Relaxed structures: Fe3In on amorphous Al2O3

The learned potential PET-MAD made the oxide and the electrode by melting and quenching. DFT then relaxed the atoms toward forces of 0.1 eV/Å.

A periodic stack of oxide and electrode (Al58Fe59In20O87), relaxed in r2SCAN:
224
Lattice="10.5 0 0 0 10.5 0 0 0 26.8419" pbc="T T T"
O 10.213 10.257 0.026
O 7.708 8.515 0.114
Al 10.001 3.424 0.495
O 2.005 6.02 0.599
O 7.059 5.771 0.741
Al 0.364 6.439 0.76
O 1.29 3.313 1.144
O 4.395 1.776 1.214
O 9.199 1.993 1.308
O 4.214 4.68 1.281
O 6.631 3.294 1.442
O 9.947 5.031 1.405
O 2.575 9.671 1.407
O 6.814 0.302 1.476
Al 5.035 10.478 1.468
Al 10.06 0.447 1.662
Al 7.521 1.847 1.844
Al 7.4 9.097 1.799
O 5.614 8.705 1.917
Al 4.959 3.236 2.049
Al 2.901 5.62 2.016
O 0.369 7.777 1.98
O 0.968 1.12 2.4
Al 7.088 5.962 2.499
Al 1.923 8.437 2.477
O 9.066 9.695 2.465
O 3.192 7.264 2.708
O 7.874 7.547 2.701
Al 2.561 0.449 2.904
Al 1.443 2.957 2.866
O 4.333 0.095 3.15
Al 9.664 4.788 3.142
Al 4.852 7.72 3.165
Al 9.514 7.973 3.232
O 7.945 4.656 3.335
O 2.189 4.731 3.381
O 5.569 6.12 3.371
O 7.539 1.923 3.565
O 2.751 2.09 3.67
O 5.385 3.464 3.745
O 10.437 3.345 3.768
O 1.719 9.579 3.847
O 9.941 6.29 3.866
Al 7.181 3.493 4.462
O 4.963 8.579 4.708
Al 4.913 4.837 4.802
Al 5.036 10.369 4.769
O 9.954 8.41 4.935
O 9.789 0.661 4.995
Al 8.026 1.027 5.009
Al 0.453 9.813 5.128
Al 2.362 5.221 5.186
Al 10.191 2.416 5.303
O 3.834 6.242 5.278
O 6.604 0.19 5.38
Al 2.888 2.264 5.433
O 3.51 3.886 5.625
Al 10.059 6.686 5.597
O 3.719 0.671 5.744
O 8.455 2.72 5.652
O 6.448 4.658 5.662
O 1.248 2.386 6.011
O 1.052 5.924 5.992
Al 4.629 7.564 6.108
O 8.681 6.33 6.537
O 1.296 9.759 6.639
Al 7.129 5.717 6.931
Al 2.958 10.158 7.023
O 5.851 6.925 7.172
O 3.853 8.674 7.2
In 0.392 9.48 8.646
In 1.336 3.635 8.856
In 8.921 1.096 9.001
In 7.472 3.931 8.957
In 4.819 7.893 9.031
In 3.103 1.153 9.14
In 5.847 1.484 9.366
In 8.223 8.658 9.404
In 9.635 5.847 9.53
In 2.113 6.425 9.905
Fe 0.829 1.019 10.484
Fe 9.744 3.207 10.533
In 3.847 3.523 10.686
Fe 2.26 9.291 10.702
In 5.889 5.589 10.795
Fe 4.656 9.944 10.909
Fe 0.01 8.127 10.953
Fe 7.709 2.279 11.126
Fe 6.361 8.199 11.123
Fe 7.054 10.443 11.215
Fe 4.115 7.465 11.622
Fe 1.248 3.159 11.681
Fe 2.777 0.94 11.814
Fe 8.133 4.643 11.795
Fe 8.348 7.114 11.846
Fe 9.49 0.962 11.864
Fe 0.083 5.438 12.055
Fe 6.068 3.222 12.365
Fe 1.834 7.518 12.378
Fe 2.522 5.217 12.49
Fe 4.963 1.038 12.714
Fe 8.574 9.419 12.823
Fe 0.835 9.869 12.829
Fe 3.535 9.295 13.051
Fe 3.168 2.936 13.265
Fe 4.726 4.844 13.296
Fe 6.041 9.159 13.251
Fe 7.239 1.188 13.397
Fe 9.124 3.028 13.361
Fe 6.435 6.497 13.422
Fe 10.18 7.695 13.399
Fe 0.98 1.664 13.498
Fe 8.989 5.628 13.887
Fe 0.842 3.921 14.081
Fe 3.719 7.016 14.127
Fe 3.09 0.665 14.35
Fe 9.455 0.708 14.3
Fe 1.218 6.166 14.336
Fe 6.949 4.198 14.42
Fe 8.048 7.839 14.51
Fe 1.654 8.486 14.701
Fe 4.909 2.759 15.049
Fe 3.028 4.705 15.021
Fe 5.353 0.268 15.066
Fe 9.868 9.143 15.29
Fe 5.827 7.957 15.422
Fe 7.561 10.094 15.4
Fe 1.112 0.277 15.583
Fe 7.854 2.14 15.601
Fe 2.352 2.504 15.676
Fe 5.148 5.58 15.718
Fe 10.367 2.366 15.777
Fe 9.083 4.273 15.759
Fe 3.645 9.04 15.815
Fe 7.505 6.087 15.944
Fe 10.118 6.787 15.948
Fe 0.979 4.587 16.438
Fe 2.377 6.644 16.434
Fe 3.76 0.785 16.845
Fe 9.343 0.429 16.894
Fe 5.638 9.51 17.176
In 8.12 8.295 17.35
In 6.675 4.087 17.408
In 0.994 8.786 17.472
In 3.554 4.063 17.627
In 6.382 1.358 17.694
In 1.282 1.444 17.968
In 9.447 5.419 18.148
In 3.86 7.84 18.207
O 2.666 3.857 19.695
O 3.754 8.608 20.225
Al 1.749 2.459 20.441
O 6.92 4.976 20.414
Al 8.559 4.434 20.453
O 6.828 10.169 20.514
O 9.354 8.142 20.589
O 8.368 2.624 20.681
Al 2.444 5.259 20.701
O 1.552 6.843 20.815
Al 5.25 9.295 20.845
O 0.33 3.458 20.875
O 6.242 7.75 20.877
O 0.672 0.991 21.045
Al 7.8 8.693 20.989
Al 5.814 6.027 21.141
Al 7.244 1.312 21.216
O 4.071 5.759 21.183
Al 10.363 7.072 21.477
Al 9.815 1.99 21.571
O 9.548 5.478 21.644
Al 2.801 7.973 21.572
O 2.836 1.831 21.9
O 5.855 1.928 21.943
O 8.665 0.654 22.166
Al 1.729 0.48 22.326
O 1.789 9.217 22.291
O 4.622 9.912 22.311
O 1.956 4.789 22.401
Al 0.227 4.378 22.519
Al 4.367 2.184 22.735
O 7.766 8.657 22.785
O 6.205 5.972 22.939
O 10.164 2.801 23.117
Al 3.45 5.398 23.127
O 3.388 7.245 23.07
O 4.546 3.912 23.217
O 0.114 7.412 23.287
Al 6.716 7.526 23.611
Al 8.462 10.146 23.591
Al 6.149 4.403 23.812
O 0.961 0.291 23.933
O 7.538 3.312 23.895
Al 0.983 8.926 23.898
Al 5.213 10.147 23.903
O 6.874 0.153 24.228
O 10.032 4.976 24.211
O 4.411 1.225 24.303
O 5.38 8.41 24.391
Al 9.347 3.346 24.602
Al 9.58 6.606 24.557
O 9.621 9.248 24.617
Al 7.282 1.761 24.763
O 8.988 1.342 24.908
O 3.301 5.715 24.88
O 7.767 6.888 24.909
Al 3.802 7.48 24.864
O 2.396 8.714 25.231
Al 0.19 0.918 25.428
O 5.852 4.751 25.536
O 0.339 2.783 25.777
O 3.544 3.263 26.01
Al 4.594 1.739 26.109
O 6.294 2.259 26.067
O 1.948 0.964 26.235
O 8.635 3.82 26.245
O 10.116 7.207 26.196
Al 4.185 5.082 26.265
Al 9.32 8.825 26.296
O 4.84 6.95 26.367
Al 6.647 7.068 26.435
Al 1.992 2.702 26.505
Al 2.773 9.941 26.501
O 4.495 10.378 26.525
Al 6.968 4.063 26.73

A periodic stack of oxide and electrode (Al58Fe59In20O87), relaxed in r2SCAN:
224
Lattice="10.5 0 0 0 10.5 0 0 0 27.6891" pbc="T T T"
Al 2.559 5.946 0.026
O 5.907 3.376 0.156
O 8.682 4.597 0.228
Al 0.062 0.509 0.268
O 5.965 5.856 0.346
Al 5.521 1.69 0.425
O 3.187 4.184 0.368
O 3.745 1.362 0.51
O 1.443 9.871 0.686
Al 3.27 10.127 0.682
Al 2.556 2.63 0.826
O 0.811 5.965 0.761
Al 7.019 4.567 0.95
Al 0.806 7.9 0.878
Al 5.397 7.507 0.999
O 9.509 8.216 1.126
O 3.722 6.717 1.329
Al 9.848 5.273 1.387
O 4.662 9.39 1.507
O 9.898 1.165 1.756
O 5.947 1.339 2.084
O 8.668 6.198 2.322
O 7.794 9.739 2.41
O 2.037 2.396 2.511
O 10.434 4.101 2.548
O 6.367 7.612 2.464
O 1.599 7.781 2.495
O 7.126 4.099 2.631
Al 8.232 7.978 2.644
Al 6.013 10.083 2.566
Al 0.258 2.386 2.73
Al 2.987 6.607 2.966
Al 8.95 0.424 3.221
Al 6.367 2.658 3.405
O 2.381 5.024 3.517
Al 7.808 5.479 3.75
O 7.643 1.475 3.903
O 4.616 2.999 3.92
Al 0.779 8.362 3.916
Al 2.787 3.223 4.01
O 9.877 9.424 4.024
O 10.161 1.537 4.116
Al 0.536 4.956 4.132
O 5.635 9.525 4.177
O 3.944 7.354 4.314
Al 5.85 7.611 4.27
O 7.957 7.415 4.369
O 6.13 5.785 4.493
O 9.232 4.892 4.687
O 0.615 6.736 4.675
O 1.981 9.276 4.794
O 1.144 3.456 4.971
O 6.756 3.294 5.274
O 3.089 1.782 5.383
Al 7.642 1.714 5.719
Al 0.13 2.146 5.691
Al 4.763 2.478 5.704
Al 3.121 8.173 5.684
Al 2.429 0.214 5.809
Al 9.784 9.816 5.893
Al 5.631 9.86 5.942
Al 6.121 4.814 5.957
O 8.306 0.118 6.078
O 5.863 1.12 6.099
O 6.232 8.135 6.114
Al 7.878 7.425 6.184
O 0.685 0.5 6.256
O 3.854 9.684 6.341
O 9.124 2.765 6.418
Al 9.051 4.558 6.428
Al 0.476 6.895 6.496
O 9.584 8.105 6.507
O 4.692 4.025 6.626
O 7.607 5.638 6.677
O 2.075 7.447 6.847
O 10.428 5.376 7.141
In 4.549 4.103 8.951
In 6.349 9.015 9.137
In 6.407 1.62 9.332
In 2.03 2.053 9.305
In 10.489 0.002 9.399
In 0.84 5.139 9.393
In 1.979 8.147 9.448
Fe 3.932 10.462 9.403
In 8.612 7.232 9.971
Fe 7.161 4.269 10.14
Fe 5.821 6.575 10.299
Fe 8.718 2.354 10.613
Fe 3.332 6.292 10.669
Fe 8.271 10.222 10.729
Fe 4.311 8.573 10.839
Fe 4.186 1.795 11.011
Fe 2.695 4 11.067
Fe 9.262 4.974 11.145
Fe 2.154 10.22 11.136
Fe 0.333 3.328 11.515
Fe 5.063 4.669 11.478
Fe 5.738 10.437 11.52
Fe 0.033 8.712 11.678
Fe 7.169 8.406 11.929
Fe 10.02 0.82 12.028
Fe 6.464 2.678 11.958
Fe 1.084 5.997 12.046
Fe 2.036 1.77 12.243
Fe 7.168 5.633 12.289
Fe 2.523 8.044 12.389
Fe 5.14 7.175 12.645
Fe 7.665 0.732 12.847
Fe 9.201 6.839 12.812
Fe 8.598 3.481 12.903
Fe 4.018 3.076 13.04
Fe 3.478 5.633 13.099
Fe 3.563 10.22 13.111
Fe 1.849 3.949 13.404
Fe 5.372 1.257 13.633
Fe 8.928 9.181 13.575
Fe 1.007 10.35 13.618
Fe 0.221 2.324 13.885
Fe 0.733 7.892 13.94
Fe 5.908 9.317 13.876
Fe 5.891 4.222 13.95
Fe 10.262 4.917 14.034
Fe 7.197 7.258 14.257
Fe 2.715 1.743 14.668
Fe 7.369 2.528 14.68
Fe 3.444 8.034 14.69
Fe 9.102 0.798 14.785
Fe 8.029 5.062 14.934
Fe 1.78 5.997 14.902
Fe 5.197 6.183 15.057
Fe 3.635 4.233 15.184
Fe 9.433 7.148 15.31
Fe 4.414 0.03 15.63
Fe 6.736 0.441 15.56
Fe 5.093 2.447 15.661
Fe 2.176 9.864 15.653
Fe 9.43 3.147 15.842
Fe 1.356 3.646 15.834
Fe 10.288 9.431 15.755
Fe 7.886 8.976 15.906
Fe 0.659 1.29 16.027
Fe 5.418 8.425 16.09
Fe 1.313 7.731 16.541
In 3.4 6.035 17.083
In 7.091 6.595 17.109
In 7.07 3.73 17.192
In 10.358 5.44 17.182
In 3.074 1.948 17.433
In 8.775 0.718 17.541
In 3.502 8.767 18.031
In 9.43 8.049 18.052
In 1.102 10.188 18.144
In 6.159 9.983 18.189
In 0.429 2.856 18.45
In 5.54 2.119 19.003
Al 9.832 0.421 20.261
O 3.075 8.195 20.378
O 10.35 2.126 20.562
O 6.084 6.856 20.632
O 1.228 4.91 20.735
O 0.085 9.268 20.781
O 5.588 2.907 21.104
Al 4.476 7.38 21.05
O 3.985 5.554 21.335
Al 1.688 8.758 21.285
O 9.095 6.876 21.42
O 8.668 0.028 21.538
Al 0.075 5.931 21.492
Al 5.324 4.497 21.781
Al 7.335 6.718 21.792
Al 2.517 4.688 21.892
Al 9.16 8.815 21.912
Al 0.207 2.829 22.13
O 1.233 7.203 22.124
O 1.972 3.023 22.428
O 4.754 8.619 22.361
O 6.454 0.433 22.451
Al 5.557 1.92 22.638
O 10.163 4.548 22.725
O 6.691 5.261 22.702
O 7.538 8.246 22.677
O 2.028 9.91 22.661
Al 8.141 1.003 23.052
Al 6.269 9.348 23.142
O 9.982 1.53 23.191
O 4.441 3.618 23.2
O 4.089 0.99 23.3
O 10.023 9.124 23.428
Al 3.707 9.633 23.425
O 7.082 2.597 23.499
O 2.64 5.438 23.601
Al 2.959 2.257 23.697
Al 1.86 6.978 23.743
Al 0.629 0.059 23.77
Al 6.913 4.226 24.188
Al 10.075 5.089 24.387
O 2.857 8.242 24.437
O 7.956 0.073 24.568
O 1.611 1.339 24.59
O 0.304 6.691 24.579
O 5.284 9.443 24.621
Al 3.848 4.677 24.718
O 8.418 4.775 24.978
Al 10.007 8.306 24.977
O 2.959 3.224 25.26
O 5.575 4.506 25.353
O 0.759 9.535 25.484
O 0.208 3.965 25.654
Al 1.381 2.622 25.785
Al 2.29 8.811 26.003
Al 7.935 0.759 26.137
O 8.837 7.785 26.069
O 3.618 5.731 26.238
Al 5.473 9.585 26.335
Al 9.041 3.85 26.373
O 8.581 2.271 26.453
O 3.709 9.585 26.731
O 6.229 0.644 26.847
Al 4.901 4.725 27.083
O 1.88 7.593 27.157
O 9.044 10.314 27.217
O 6.479 8.511 27.428
Al 8.371 8.654 27.448
O 1.152 2 27.455

A periodic stack of oxide and electrode (Al58Fe59In20O87), relaxed in r2SCAN:
224
Lattice="10.5 0 0 0 10.5 0 0 0 27.4825" pbc="T T T"
O 4.733 2.475 0.165
O 10.326 7.47 0.236
O 4.082 5.417 0.308
O 6.063 10.478 0.297
O 6.878 4.226 0.408
Al 5.956 8.777 0.505
O 0.519 1.751 0.737
Al 5.206 4.111 0.703
Al 0.711 3.519 0.898
O 7.635 8.236 0.907
Al 5.808 1.378 1.207
Al 2.514 5.38 1.151
O 0.55 9.682 1.296
O 4.5 8.424 1.375
Al 8.042 3.681 1.556
O 2.293 3.724 1.788
O 9.779 4.056 1.759
O 7.469 1.952 1.857
O 1.831 6.749 1.979
Al 0.416 7.948 1.999
Al 0.851 0.686 2.158
O 4.915 4.077 2.482
O 4.788 1.467 2.66
O 6.214 6.906 2.747
O 9.367 7.096 2.693
Al 7.758 7.881 2.757
O 2.376 1.1 2.878
Al 3.409 2.833 2.89
Al 8.184 0.854 3.049
O 7.775 4.675 2.979
Al 4.657 7.78 2.953
O 7.592 9.688 3.138
O 9.955 0.876 3.204
Al 6.119 5.188 3.23
Al 9.48 5.372 3.357
Al 3.832 0.3 3.576
O 3.802 6.437 3.721
Al 1.996 6.652 3.818
O 1.063 8.254 3.794
O 0.697 5.425 3.95
O 4.404 9.186 4.042
O 2.845 3.347 4.546
O 8.026 1.147 4.821
O 7.547 7.779 4.758
Al 9.996 0.796 5.021
O 6.047 5.239 4.953
Al 7.669 9.526 4.972
O 3.813 0.982 5.168
O 9.149 5.287 5.17
O 10.379 2.469 5.38
Al 0.382 8.794 5.392
O 9.352 9.673 5.371
Al 3.994 5.995 5.601
O 2.27 6.323 5.619
O 1.079 10.483 5.588
Al 1.454 3.212 5.752
Al 0.451 5.95 5.779
Al 6.736 6.68 5.817
Al 3.955 2.732 5.897
Al 4.782 9.172 5.91
O 5.09 7.4 6.035
O 6.339 10.086 5.993
O 5.656 2.474 6.108
Al 9.37 3.806 6.071
Al 2.59 0.434 6.354
Al 7.039 1.42 6.355
O 0.064 7.487 6.433
Al 6.238 4.162 6.459
O 4.321 4.47 6.511
O 7.85 3.206 6.602
O 0.52 4.411 6.687
O 2.446 2.187 6.825
O 3.445 9.569 6.919
O 6.969 5.656 7.216
In 8.176 5.475 8.976
In 7.616 1.283 9.054
In 3.61 2.727 9.504
In 1.114 7.847 9.537
In 1.248 4.593 9.623
In 5.255 8.624 9.833
In 2.624 10.312 10.176
In 5.335 5.548 10.31
In 10.141 0.285 10.418
In 8.206 7.976 10.46
Fe 5.293 0.921 10.584
Fe 9.643 3.132 10.626
Fe 7.368 3.872 10.896
Fe 1.44 2.294 11.18
Fe 9.654 5.672 11.185
Fe 5.269 3.117 11.612
Fe 7.832 1.72 11.667
Fe 1.432 6.218 11.671
Fe 6.968 9.897 11.749
Fe 3.047 4.104 11.865
Fe 3.711 6.835 11.904
Fe 10.339 8.069 12.078
Fe 3.405 1.529 12.239
Fe 4.36 9.655 12.238
Fe 7.499 5.803 12.345
Fe 5.937 7.725 12.371
Fe 2.175 8.6 12.392
Fe 10.24 1.88 12.765
Fe 8.841 3.87 12.845
Fe 0.766 4.217 12.774
Fe 9.195 10.165 12.843
Fe 5.789 1.166 12.963
Fe 1.407 0.179 13.128
Fe 5.304 5.317 13.195
Fe 8.18 7.932 13.336
Fe 6.728 3.337 13.65
Fe 1.548 6.899 13.94
Fe 4.352 2.948 14.046
Fe 3.081 5.13 13.97
Fe 9.757 6.018 13.961
Fe 8.166 1.412 14.149
Fe 4.045 7.76 14.088
Fe 6.05 9.615 14.115
Fe 1.938 2.484 14.299
Fe 3.803 0.336 14.407
Fe 10.334 8.606 14.366
Fe 9.942 3.204 14.844
Fe 7.535 5.304 14.837
Fe 6.407 7.455 14.891
Fe 10.46 0.677 15.04
Fe 2.026 8.979 15.119
Fe 8.268 9.695 15.151
Fe 1.057 4.925 15.295
Fe 6.121 1.277 15.422
Fe 4.867 5.862 15.644
Fe 5.633 3.673 15.94
Fe 8.606 7.374 15.946
Fe 7.924 3.217 16.06
Fe 4.292 9.042 16.109
Fe 2.076 0.53 16.218
Fe 3.107 4.189 16.183
Fe 2.766 6.731 16.164
Fe 3.894 2.018 16.344
Fe 0.452 7.09 16.295
Fe 9.463 5.097 16.512
Fe 1.049 2.749 16.61
Fe 8.732 1.003 16.713
Fe 10.151 9.291 16.746
In 6.848 9.259 17.252
In 6.989 5.659 17.475
Fe 2.038 8.889 17.486
In 6.457 2.005 18.041
In 1.376 5.123 18.077
In 4.592 7.313 18.201
In 4.192 0.176 18.253
In 0.541 0.635 18.372
In 9.413 3.149 18.425
In 4.465 4.301 18.485
In 9.501 7.17 18.656
O 3.756 7.788 20.398
O 5.309 10.44 20.54
O 9.029 3.248 20.724
O 2.028 5.168 20.725
Al 2.526 6.769 21.108
O 0.987 7.682 21.216
Al 4.201 9.283 21.203
O 0.978 2.37 21.306
O 6.152 2.865 21.289
Al 8.851 6.966 21.339
O 2.612 10.216 21.327
Al 6.302 1.056 21.437
Al 7.613 3.935 21.377
O 7.5 5.739 21.363
O 10.296 0.095 21.507
Al 1.057 9.374 21.568
Al 9.757 1.923 21.678
O 3.356 2.707 21.709
Al 1.879 3.824 21.734
O 8.027 0.983 21.78
Al 2.28 1.321 21.942
O 8.198 8.469 21.877
Al 4.784 3.566 22.157
O 4.846 5.285 22.207
Al 8.789 9.983 22.306
Al 6.423 5.694 22.788
O 4.625 8.828 22.849
O 9.734 6.484 22.941
O 2.621 6.852 22.93
O 5.621 0.835 23.082
O 7.366 4.131 23.215
Al 0.888 7.251 23.245
O 0.904 9.012 23.311
O 9.88 2.595 23.41
O 1.72 1.052 23.598
O 1.857 3.959 23.552
Al 4.101 7.314 23.797
O 4.773 3.37 24
O 6.026 6.903 23.968
O 9.208 10.277 24.013
Al 5.014 9.965 24.224
Al 8.519 3.286 24.319
Al 5.753 1.972 24.427
Al 0.497 10.365 24.397
Al 1.044 2.505 24.457
Al 3.29 4.202 24.642
Al 9.431 6.155 24.7
O 6.695 9.562 24.943
O 7.469 1.906 24.999
O 0.606 6.66 25.006
O 3.824 5.867 25.076
O 3.874 8.733 25.118
Al 6.777 7.816 25.235
Al 8.096 0.185 25.317
O 4.668 0.918 25.323
O 9.138 4.571 25.274
O 0.228 1.364 25.586
O 8.442 7.417 25.63
O 2.605 2.923 25.712
O 0.953 9.46 25.882
Al 2.629 9.192 26.341
Al 3.577 1.63 26.513
Al 4.146 6.743 26.604
O 5.72 7.562 26.632
Al 0.993 6.651 26.704
O 9.031 10.098 26.747
O 2.557 7.486 26.933
Al 0.369 0.28 27.05
O 2.692 0.269 27.119
Al 8.916 8.344 27.175
O 1.237 5.013 27.407

A periodic stack of oxide and electrode (Al58Fe59In20O87), relaxed in r2SCAN:
224
Lattice="10.5 0 0 0 10.5 0 0 0 27.6259" pbc="T T T"
Al 3.598 2.02 0.06
O 4.521 3.545 0.057
Al 1.891 6.23 0.197
O 5.561 8.253 0.191
Al 9.127 6.049 0.3
O 4.954 0.68 0.382
Al 4.307 9.542 0.437
Al 9.687 10.36 0.518
Al 6.179 3.932 0.562
O 8.499 4.332 0.558
O 1.053 10.321 0.695
Al 6.649 0.742 0.828
O 9.72 1.583 0.813
O 0.265 5.745 0.767
O 8.092 7.207 0.926
O 7.002 2.439 0.983
O 2.071 7.834 0.958
Al 1.101 1.565 1.309
Al 6.459 7.16 1.343
O 5.681 5.52 1.41
Al 8.797 2.837 1.649
O 2.432 5.233 1.764
O 2.936 1.99 1.858
O 9.342 9.467 1.992
O 3.857 9.57 2.161
O 0.244 3.194 2.345
Al 0.752 4.908 2.312
Al 4.084 5.417 2.283
Al 2.731 8.232 2.532
O 6.663 10.399 2.451
O 0.765 0.78 3.032
O 4.011 7.035 3.032
O 6.69 7.82 3.004
Al 7.897 9.17 2.974
O 8.182 2.631 3.267
Al 0.057 9.684 3.279
Al 5.034 10.341 3.335
Al 3.563 2.629 3.358
O 4.434 4.209 3.51
O 1.376 8.507 3.628
O 5.012 1.591 3.709
O 0.026 5.469 3.734
Al 0.561 2.282 3.918
Al 6.787 2.094 4.18
Al 5.319 7.619 4.151
O 9.079 9.234 4.342
O 2.113 3.101 4.364
O 4.934 9.204 4.611
Al 5.077 4.571 5.204
O 5.75 6.254 5.192
O 7.352 0.877 5.255
O 10.401 1.47 5.329
O 6.463 3.481 5.274
Al 10.244 5.708 5.414
O 2.034 6.29 5.374
Al 1.434 7.929 5.401
Al 2.214 4.549 5.648
O 8.518 5.381 5.749
O 10.28 7.437 5.935
Al 8.789 1.164 6.09
Al 9.044 8.703 6.06
O 1.628 9.503 6.102
O 3.783 4.253 6.247
Al 7.715 3.941 6.437
O 0.571 4.324 6.38
Al 7.136 6.381 6.357
Al 0.692 0.337 6.576
O 7.546 8.018 6.617
O 9.489 10.212 6.873
O 8.822 2.725 7.008
O 6.758 5.038 7.449
Al 0.03 3.164 7.693
O 0.913 1.606 7.754
In 6.154 8.701 8.585
In 5.663 1.191 8.858
In 3.964 6.059 9.143
In 6.331 4.279 9.438
In 1.642 7.778 9.681
In 0.739 0.667 9.838
In 9.498 6.09 9.976
In 1.509 4.258 10.157
In 3.456 10.211 10.243
Fe 9.378 3.155 10.277
Fe 7.201 2.167 10.813
Fe 7.401 7.542 10.933
Fe 7.009 9.935 10.878
Fe 4.818 7.987 11.039
Fe 9.937 8.618 11.136
Fe 4.196 3.882 11.177
Fe 9.113 0.602 11.333
Fe 2.606 2.035 11.399
Fe 7.778 4.737 11.602
Fe 5.074 1.452 11.665
Fe 5.675 5.884 11.716
Fe 3.137 6.146 11.758
Fe 0.327 2.245 12.027
Fe 0.799 6.6 12.157
Fe 2.495 8.426 12.237
Fe 10.057 4.564 12.351
Fe 5.008 9.694 12.641
Fe 0.749 10.191 12.632
Fe 8.598 2.683 12.718
Fe 8.79 6.668 12.729
Fe 7.233 0.673 12.858
Fe 1.884 4.23 12.889
Fe 6.241 3.317 12.964
Fe 3.134 0.406 13.081
Fe 8.755 9.181 13.11
Fe 6.66 8.152 13.216
Fe 3.829 2.726 13.391
Fe 4.242 4.971 13.53
Fe 4.43 7.429 13.709
Fe 9.533 0.77 14.017
Fe 1.578 1.876 14.002
Fe 0.271 8.162 13.992
Fe 6.408 5.827 14.055
Fe 5.459 1.218 14.219
Fe 8.319 4.596 14.328
Fe 2.301 6.476 14.303
Fe 10.244 3.162 14.502
Fe 2.629 9.109 14.525
Fe 0.054 5.688 14.562
Fe 7.659 2.226 15.007
Fe 8.286 7.318 15.024
Fe 4.883 9.603 15.149
Fe 7.31 10.051 15.116
Fe 2.654 3.928 15.221
Fe 5.453 3.473 15.329
Fe 1.005 0.032 15.416
Fe 3.446 1.446 15.499
Fe 4.395 5.563 15.812
Fe 5.954 7.536 15.828
Fe 9.412 9.214 16.023
Fe 3.587 7.71 16.23
Fe 9.448 1.195 16.339
Fe 1.172 8.18 16.294
Fe 6.956 5.363 16.357
Fe 5.485 1.037 16.705
Fe 9.798 6.666 16.704
In 9.504 4.025 16.928
Fe 3.028 10.087 16.933
In 1.333 2.274 17.005
In 1.795 5.671 17.125
Fe 5.293 9.274 17.541
In 3.968 3.275 17.693
In 6.964 3.05 17.805
In 7.614 7.815 17.817
In 7.7 0.18 18.118
In 0.443 10.13 18.147
In 5.057 6.152 18.338
In 2.962 8.227 18.785
O 8.928 6.502 19.088
In 4.689 0.811 19.463
Al 9.645 4.971 19.826
O 0.369 8.907 20.113
Al 9.745 7.564 20.232
O 0.033 3.432 20.274
O 2.821 4.673 20.685
O 0.255 6.13 20.674
O 8.583 1.102 20.861
O 8.328 4.343 21.014
Al 4.535 5.528 21.01
Al 1.69 3.315 21.051
O 6.229 6.56 21.055
O 8.437 8.408 21.118
O 1.87 1.614 21.192
Al 9.176 2.687 21.203
Al 1.778 5.967 21.661
Al 1.069 9.174 21.701
Al 8.692 10.111 21.727
O 3.466 6.725 21.803
O 2.73 9.659 21.835
Al 7.118 5.298 21.908
Al 3.255 1.008 22.064
Al 6.912 7.924 22.082
O 5.596 4.399 22.169
O 1.273 4.32 22.569
O 1.231 7.567 22.552
Al 3.572 8.279 22.648
O 10.311 10.082 22.553
O 5.321 8.528 22.655
O 3.538 2.734 22.822
O 7.355 9.804 22.837
O 9.446 2.685 22.961
O 7.649 6.548 23.161
Al 5.176 3.147 23.422
O 4.212 0.359 23.48
Al 5.768 10.028 23.553
O 6.603 2.175 23.824
Al 10.396 3.914 23.928
Al 2.654 4.047 23.876
O 10.088 5.67 24.084
Al 8.299 1.996 24.203
O 2.354 5.852 24.257
Al 0.849 6.952 24.263
Al 10.383 9.963 24.322
O 9.986 8.196 24.428
O 3.168 8.452 24.38
Al 8.719 6.874 24.614
O 4.298 4.054 24.719
O 8.885 0.372 24.84
O 1.33 3.171 24.771
O 1.345 0.18 24.999
Al 3.583 10.178 25.149
O 8.976 3.268 25.259
O 5.435 9.65 25.297
Al 3.182 6.947 25.433
O 4.995 6.666 25.542
O 7.581 8.13 25.497
Al 1.771 1.761 25.73
O 3.489 1.36 25.918
Al 5.893 8.082 25.986
Al 8.412 9.577 26.037
Al 4.695 4.862 26.224
O 8.798 5.939 26.193
O 1.446 7.363 26.151
Al 8.189 4.311 26.357
O 6.467 4.477 26.506
O 10.025 9.282 26.747
O 3.223 5.71 26.836
O 3.146 9.366 26.777
Al 1.395 8.96 27.191
O 1.737 2.28 27.402
O 7.834 10.392 27.482
